Relaxed crystal structures

LaCoSi3 (I4mm), relaxed in r2SCAN:
{"group": "I4mm", "cell": {"a": 4.167, "c": 9.641}, "sites": [["La", "2a", 0, 0, 0], ["Co", "2a", 0, 0, 0.3428], ["Si", "2a", 0, 0, 0.5796], ["Si", "4b", 0, 0.5, 0.2434]]}

ZrNiSi3 (Cmmm), relaxed in r2SCAN:
{"group": "Cmmm", "cell": {"a": 3.888, "b": 20.227, "c": 3.802}, "sites": [["Zr", "4j", 0, 0.327, 0.5], ["Ni", "4i", 0, 0.1127, 0], ["Si", "4i", 0, 0.2197, 0], ["Si", "4i", 0, 0.4419, 0], ["Si", "4j", 0, 0.0577, 0.5]]}

LuCoSi3 (Cmmm), relaxed in r2SCAN:
{"group": "Cmmm", "cell": {"a": 3.869, "b": 20.827, "c": 3.876}, "sites": [["Lu", "4j", 0, 0.3314, 0.5], ["Co", "4i", 0, 0.1102, 0], ["Si", "4i", 0, 0.2157, 0], ["Si", "4i", 0, 0.4433, 0], ["Si", "4j", 0, 0.0566, 0.5]]}

LaPtSi3 (I4mm), relaxed in PBEsol:
{"group": "I4mm", "cell": {"a": 4.327, "c": 9.606}, "sites": [["La", "2a", 0, 0, 0], ["Pt", "2a", 0, 0, 0.3497], ["Si", "2a", 0, 0, 0.6002], ["Si", "4b", 0, 0.5, 0.2376]]}

AcNiSi3 (I4mm), relaxed in PBEsol:
{"group": "I4mm", "cell": {"a": 4.285, "c": 9.52}, "sites": [["Ac", "2a", 0, 0, 0], ["Ni", "2a", 0, 0, 0.3494], ["Si", "2a", 0, 0, 0.6001], ["Si", "4b", 0, 0.5, 0.2469]]}

AcPtSi3 (I4mm), relaxed in PBEsol:
{"group": "I4mm", "cell": {"a": 4.407, "c": 9.67}, "sites": [["Ac", "2a", 0, 0, 0], ["Pt", "2a", 0, 0, 0.352], ["Si", "2a", 0, 0, 0.6072], ["Si", "4b", 0, 0.5, 0.2418]]}

AcNiSi3 (I4mm), relaxed in r2SCAN:
{"group": "I4mm", "cell": {"a": 4.318, "c": 9.63}, "sites": [["Ac", "2a", 0, 0, 0], ["Ni", "2a", 0, 0, 0.3485], ["Si", "2a", 0, 0, 0.602], ["Si", "4b", 0, 0.5, 0.2465]]}

AcCuSi3 (I4mm), relaxed in PBEsol:
{"group": "I4mm", "cell": {"a": 4.412, "c": 9.365}, "sites": [["Ac", "2a", 0, 0, 0], ["Cu", "2a", 0, 0, 0.3614], ["Si", "2a", 0, 0, 0.6217], ["Si", "4b", 0, 0.5, 0.2488]]}

AcNiSi3 (I-4m2), relaxed in PBEsol:
{"group": "I-4m2", "cell": {"a": 4.298, "c": 9.534}, "sites": [["Ac", "2a", 0, 0, 0], ["Ni", "2c", 0, 0.5, 0.25], ["Si", "2d", 0, 0.5, 0.75], ["Si", "4e", 0, 0, 0.3684]]}

LaNiSi3 (I4mm), relaxed in r2SCAN:
{"group": "I4mm", "cell": {"a": 4.228, "c": 9.485}, "sites": [["La", "2a", 0, 0, 0], ["Ni", "2a", 0, 0, 0.347], ["Si", "2a", 0, 0, 0.5938], ["Si", "4b", 0, 0.5, 0.2438]]}
